Relaxed point defects in La3Bi5O8Cl4I4 (Cmm2)

Each is one defect in a periodic cell, named by the atoms that it adds and removes. Nearby atoms may have rearranged, and its site needn't be the most stable one. Unless it was free, the lattice is the bulk crystal's, which may come from another functional.

Pb in place of one Bi atom (Bi9Cl8I8La6O16Pb, charge -1), loosely relaxed in r2SCAN+rVV10:
48
Lattice="11.3166 0 0 0 -11.3177 0 5.6583 -5.6589 -8.2939" pbc="T T T"
Bi 8.469 -14.149 -7.179
Bi 14.154 -14.149 -7.183
Bi 8.472 -8.487 -7.179
Bi 14.161 -8.488 -7.18
Bi 11.314 -5.663 -7.151
La 11.316 -11.323 -6.953
La 5.658 -5.662 -6.965
Pb 5.655 -11.322 -6.936
Cl 11.323 -14.091 -5.763
Cl 8.607 -11.307 -5.81
Cl 14.023 -11.302 -5.8
Cl 11.317 -8.56 -5.759
Cl 8.438 -5.65 -5.815
Cl 14.195 -5.645 -5.822
Cl 5.672 -14.306 -5.739
Cl 5.663 -8.342 -5.745
I 5.648 -11.338 -3.167
I 11.347 -11.339 -3.172
I 2.815 -8.488 -3.192
I 8.47 -8.465 -3.194
I 11.308 -5.681 -3.176
I 2.826 -2.812 -3.196
I 8.464 -2.835 -3.194
I 5.679 -5.692 -3.136
La 2.825 -11.315 -1.349
La 8.5 -11.314 -1.346
La 2.812 -5.655 -1.298
La 8.513 -5.658 -1.3
Bi 5.657 -8.483 -1.201
Bi 11.313 -8.465 -1.185
Bi 11.316 -2.858 -1.182
Bi 5.658 -2.839 -1.203
O 1.431 -9.869 -0.075
O 9.888 -9.866 -0.068
O 1.425 -7.141 -0.055
O 4.24 -7.139 -0.062
O 7.079 -7.136 -0.066
O 9.894 -7.136 -0.057
O 1.427 -4.18 -0.054
O 4.244 -4.182 -0.055
O 7.075 -4.184 -0.062
O 9.888 -4.181 -0.054
O 1.432 -1.451 -0.079
O 9.886 -1.453 -0.075
O 4.286 -9.909 -0.047
O 7.034 -9.904 -0.042
O 4.284 -1.413 -0.048
O 7.031 -1.413 -0.047

Pb in place of one Bi atom (Bi9Cl8I8La6O16Pb, charge +1), loosely relaxed in r2SCAN+rVV10:
48
Lattice="11.3166 0 0 0 -11.3177 0 5.6583 -5.6589 -8.2939" pbc="T T T"
Bi 8.487 -14.155 -7.161
Bi 14.146 -14.145 -7.161
Bi 8.507 -8.489 -7.186
Bi 14.131 -8.488 -7.18
Bi 11.314 -5.675 -7.151
Bi 5.652 -11.312 -7.14
La 11.311 -11.322 -6.968
La 5.664 -5.668 -6.949
Cl 8.549 -11.287 -5.855
Cl 14.198 -5.654 -5.852
Cl 11.311 -14.072 -5.755
Cl 14.078 -11.291 -5.847
Cl 11.315 -8.572 -5.794
Cl 5.674 -8.428 -5.769
Cl 8.435 -5.647 -5.836
Cl 5.667 -14.243 -5.745
I 5.671 -11.369 -3.16
I 11.326 -11.375 -3.195
I 2.82 -8.486 -3.21
I 8.471 -8.489 -3.216
I 5.669 -5.675 -3.153
I 11.319 -5.65 -3.214
I 2.925 -2.836 -3.177
I 8.374 -2.817 -3.155
La 2.815 -11.301 -1.344
La 8.521 -11.284 -1.337
La 2.816 -5.684 -1.347
La 8.497 -5.682 -1.349
Bi 5.656 -8.495 -1.189
Bi 11.316 -8.487 -1.202
Pb 5.654 -2.818 -1.234
Bi 11.314 -2.834 -1.186
O 1.431 -9.845 -0.074
O 9.898 -9.834 -0.057
O 4.221 -7.138 -0.076
O 7.092 -7.134 -0.078
O 4.233 -4.168 -0.132
O 7.077 -4.172 -0.122
O 1.435 -1.479 -0.09
O 9.887 -1.476 -0.081
O 4.292 -1.414 -0.068
O 7.026 -1.418 -0.081
O 4.283 -9.902 -0.034
O 7.038 -9.896 -0.033
O 1.363 -7.085 -0.035
O 9.946 -7.073 -0.036
O 1.369 -4.252 -0.045
O 9.937 -4.244 -0.043

Pb in place of one Bi atom (Bi9Cl8I8La6O16Pb, atomic moments summing to 0.8 μB), loosely relaxed in r2SCAN+rVV10:
48
Lattice="11.3166 0 0 0 -11.3177 0 5.6583 -5.6589 -8.2939" pbc="T T T"
Bi 8.495 -14.152 -7.151
Bi 14.139 -14.146 -7.153
Bi 8.52 -8.488 -7.172
Bi 14.112 -8.489 -7.171
Bi 5.654 -11.309 -7.123
Bi 11.315 -5.696 -7.141
La 11.317 -11.303 -6.981
La 5.662 -5.672 -6.947
Cl 11.32 -14.052 -5.761
Cl 8.553 -11.308 -5.823
Cl 14.081 -11.315 -5.811
Cl 11.316 -8.572 -5.763
Cl 5.667 -8.422 -5.762
Cl 8.417 -5.631 -5.805
Cl 14.214 -5.634 -5.819
Cl 5.662 -14.245 -5.739
I 5.649 -11.329 -3.181
I 11.339 -11.338 -3.163
I 2.805 -8.499 -3.179
I 8.484 -8.479 -3.186
I 5.671 -5.7 -3.166
I 11.313 -5.671 -3.191
I 2.842 -2.821 -3.19
I 8.458 -2.837 -3.175
La 2.828 -11.31 -1.329
La 8.504 -11.306 -1.325
La 2.827 -5.666 -1.33
La 8.492 -5.662 -1.335
Pb 5.655 -2.83 -1.301
Bi 5.657 -8.499 -1.189
Bi 11.316 -8.486 -1.186
Bi 11.315 -2.835 -1.18
O 1.433 -9.845 -0.061
O 9.892 -9.839 -0.05
O 4.225 -7.139 -0.07
O 7.094 -7.137 -0.076
O 4.204 -4.195 -0.076
O 7.112 -4.201 -0.074
O 1.435 -1.479 -0.077
O 9.886 -1.48 -0.068
O 4.286 -9.9 -0.024
O 7.034 -9.898 -0.024
O 1.369 -7.079 -0.019
O 9.946 -7.071 -0.022
O 1.367 -4.249 -0.026
O 9.945 -4.246 -0.026
O 4.268 -1.395 -0.025
O 7.048 -1.399 -0.03
